Relaxed structures: I-42d CuGaTe2(110) on Fm-3m PbS(110)

1 cell of CuGaTe2(110) on 2 of PbS(110), with [1-1-1] along [1-1-2]; the film is strained by −0.7% and −1.0% in the plane and +0.7% along its normal. The learned potential PET-MAD placed the film on the substrate, for up to three pairs of terminations. DFT then relaxed up to 6 Å on each side of the interface, with the rest of the substrate held and the rest of the film rigid, and the same atoms of each slab alone.

The interface (11 Cu, 11 Ga, 22 Pb, 22 S and 22 Te atoms), relaxed in r2SCAN+rVV10:
88
Lattice="4.2033 5.9444 0 -4.2033 5.9444 0 0 0 60.48" pbc="T T F"
Pb 0.002 0.223 7.765
S -0.003 2.885 7.84
Pb 0.002 6.167 7.765
S -0.003 8.829 7.84
S -2.101 5.978 9.615
S 2.102 5.978 9.615
Pb -2.104 3.016 9.683
Pb 2.099 3.016 9.683
Pb -0.002 0.081 11.985
S 0.002 2.871 12.013
Pb -0.002 6.025 11.985
S 0.002 8.815 12.013
Pb -2.102 2.972 14.008
Pb 2.102 2.972 14.008
S -2.102 5.944 14.008
S 2.102 5.944 14.008
Pb 0 0 16.11
S 0 2.972 16.11
Pb 0 5.944 16.11
S 0 8.917 16.11
Pb -2.102 2.972 18.212
Pb 2.102 2.972 18.212
S -2.102 5.944 18.212
S 2.102 5.944 18.212
Pb 0 0 20.313
S 0 2.972 20.313
Pb 0 5.944 20.313
S 0 8.917 20.313
Pb -2.102 2.972 22.415
Pb 2.102 2.972 22.415
S -2.102 5.944 22.415
S 2.102 5.944 22.415
Pb 4.195 5.935 24.482
Pb 0.007 5.977 24.478
S 0 8.898 24.461
S 0.003 2.95 24.559
S -2.095 5.918 26.618
S 2.093 5.917 26.59
Pb -2.08 2.984 26.699
Pb 2.073 3.019 26.674
Pb 0.042 0.158 28.634
Pb -0.033 5.934 28.603
S 0.004 2.921 28.658
S -0.005 8.801 28.808
Cu -0.077 3.618 30.847
Te 2.103 5.121 31.031
Te -2.087 5.281 31.029
Ga 0.121 9.553 30.961
Te 0.038 2.231 33.004
Cu -2.128 6.664 33.15
Te -0.045 8.118 33.146
Ga 2.121 6.649 33.15
Ga -0.008 3.679 35.208
Te -2.159 5.186 35.194
Cu 0.004 9.609 35.214
Te 2.156 5.171 35.3
Te 0.049 8.159 37.31
Te -0.052 2.216 37.405
Ga -2.103 6.659 37.359
Cu 2.1 6.652 37.359
Te 2.05 5.188 39.449
Cu -0.002 3.681 39.495
Te -2.054 5.186 39.543
Ga -0.001 9.631 39.495
Te 0.049 2.214 41.584
Cu -2.103 6.652 41.632
Ga 2.1 6.659 41.633
Te -0.052 8.16 41.679
Te -2.154 5.188 43.722
Ga -0.001 3.686 43.769
Te 2.149 5.186 43.817
Cu -0.002 9.625 43.768
Ga -2.103 6.659 45.907
Cu 2.1 6.652 45.906
Te 0.049 8.159 45.858
Te -0.052 2.216 45.953
Cu 0.009 3.694 48.037
Te 2.06 5.211 47.995
Ga -0.017 9.618 48.042
Te -2.069 5.182 48.111
Te 0.133 2.189 50.104
Ga 2.135 6.719 50.173
Te -0.08 8.125 50.197
Cu -2.07 6.44 50.371
Ga -0.127 4.205 51.727
Cu 0.079 10.125 51.691
Te 2.123 5.335 52.393
Te -2.152 5.329 52.691

The strained slab of I-42d CuGaTe2(110) alone (11 Cu, 11 Ga and 22 Te atoms), relaxed in r2SCAN+rVV10:
44
Lattice="4.2033 5.9444 0 -4.2033 5.9444 0 0 0 35.84" pbc="T T F"
Te -2.053 5.32 6.876
Te 2.075 5.332 7.18
Cu -0.078 4.171 7.848
Ga 0.121 10.141 7.83
Cu -2.15 6.454 9.176
Te 0.065 2.192 9.359
Ga 2.059 6.721 9.39
Te -0.147 8.137 9.451
Te -2.14 5.191 11.438
Ga 0.014 3.682 11.518
Cu -0.018 9.645 11.514
Te 2.139 5.223 11.558
Ga -2.109 6.667 13.646
Cu 2.094 6.66 13.645
Te 0.043 8.167 13.597
Te -0.058 2.224 13.692
Te 2.044 5.196 15.735
Cu -0.008 3.689 15.781
Te -2.06 5.194 15.83
Ga -0.007 9.639 15.781
Te 0.043 2.222 17.87
Cu -2.109 6.66 17.919
Ga 2.094 6.667 17.919
Te -0.058 8.168 17.966
Te -2.159 5.196 20.009
Ga -0.007 3.694 20.055
Te 2.143 5.194 20.104
Cu -0.008 9.633 20.055
Te 0.043 8.167 22.144
Te -0.058 2.224 22.24
Ga -2.109 6.667 22.193
Cu 2.094 6.66 22.193
Cu 0.003 3.702 24.323
Te 2.054 5.219 24.282
Ga -0.023 9.626 24.328
Te -2.075 5.19 24.398
Te 0.127 2.197 26.391
Ga 2.13 6.727 26.459
Te -0.086 8.133 26.484
Cu -2.076 6.448 26.658
Ga -0.133 4.213 28.014
Cu 0.073 10.133 27.977
Te 2.117 5.343 28.68
Te -2.158 5.337 28.977
